Relaxed structures: P-3m1 La2O3(0001) on I41/amd TiO2(101)

6 cells of La2O3(0001) on 4 of TiO2(101), with [11-20] along [010]; the film is strained by +0.5% and −3.5% in the plane and +2.2% along its normal. The learned potential PET-MAD placed the film on the substrate, for up to three pairs of terminations. DFT then relaxed up to 6 Å on each side of the interface, with the rest of the substrate held and the rest of the film rigid, and the same atoms of each slab alone.

The strained slab of P-3m1 La2O3(0001) alone (36 La and 54 O atoms), relaxed in r2SCAN+rVV10:
90
Lattice="3.7853 0 0 0 20.4832 0 0 0 30.24" pbc="T T F"
O 0.951 1.654 6.71
O 2.844 5.068 6.71
O 0.951 8.481 6.71
O 2.844 11.895 6.71
O 0.951 15.309 6.71
O 2.844 18.723 6.71
La 2.843 2.834 7.358
La 0.951 6.248 7.358
La 2.843 9.662 7.358
La 0.951 13.075 7.358
La 2.843 16.489 7.358
La 0.951 19.903 7.358
O 2.844 0.462 8.904
O 0.951 3.876 8.904
O 2.844 7.29 8.904
O 0.951 10.703 8.904
O 2.844 14.117 8.904
O 0.951 17.531 8.904
La 0.95 1.545 10.429
La 2.843 4.959 10.429
La 0.95 8.373 10.429
La 2.843 11.787 10.429
La 0.95 15.201 10.429
La 2.843 18.615 10.429
O 2.843 2.725 11.115
O 0.951 6.139 11.115
O 2.843 9.553 11.115
O 0.951 12.967 11.115
O 2.843 16.381 11.115
O 0.951 19.794 11.115
O 0.95 1.529 12.903
O 2.842 4.942 12.903
O 0.95 8.356 12.903
O 2.842 11.77 12.903
O 0.95 15.184 12.903
O 2.842 18.598 12.903
La 2.844 2.713 13.586
La 0.951 6.127 13.586
La 2.844 9.54 13.586
La 0.951 12.954 13.586
La 2.844 16.368 13.586
La 0.951 19.782 13.586
O 2.843 0.408 15.119
O 0.95 3.822 15.119
O 2.843 7.236 15.119
O 0.95 10.65 15.119
O 2.843 14.063 15.119
O 0.95 17.477 15.119
La 0.952 1.513 16.653
La 2.844 4.927 16.653
La 0.952 8.341 16.653
La 2.844 11.755 16.653
La 0.952 15.169 16.653
La 2.844 18.582 16.653
O 2.845 2.698 17.338
O 0.952 6.112 17.338
O 2.845 9.526 17.338
O 0.952 12.94 17.338
O 2.845 16.353 17.338
O 0.952 19.767 17.338
O 0.952 1.504 19.103
O 2.844 4.918 19.103
O 0.952 8.332 19.103
O 2.844 11.746 19.103
O 0.952 15.16 19.103
O 2.844 18.574 19.103
La 2.844 2.688 19.8
La 0.951 6.102 19.8
La 2.844 9.516 19.8
La 0.951 12.93 19.8
La 2.844 16.344 19.8
La 0.951 19.758 19.8
O 2.847 0.349 21.328
O 0.955 3.763 21.328
O 2.847 7.177 21.328
O 0.955 10.59 21.328
O 2.847 14.004 21.328
O 0.955 17.418 21.328
La 0.951 1.378 22.894
La 2.844 4.792 22.894
La 0.951 8.205 22.894
La 2.844 11.619 22.894
La 0.951 15.033 22.894
La 2.844 18.447 22.894
O 2.846 2.563 23.559
O 0.953 5.977 23.559
O 2.846 9.391 23.559
O 0.953 12.805 23.559
O 2.846 16.218 23.559
O 0.953 19.632 23.559
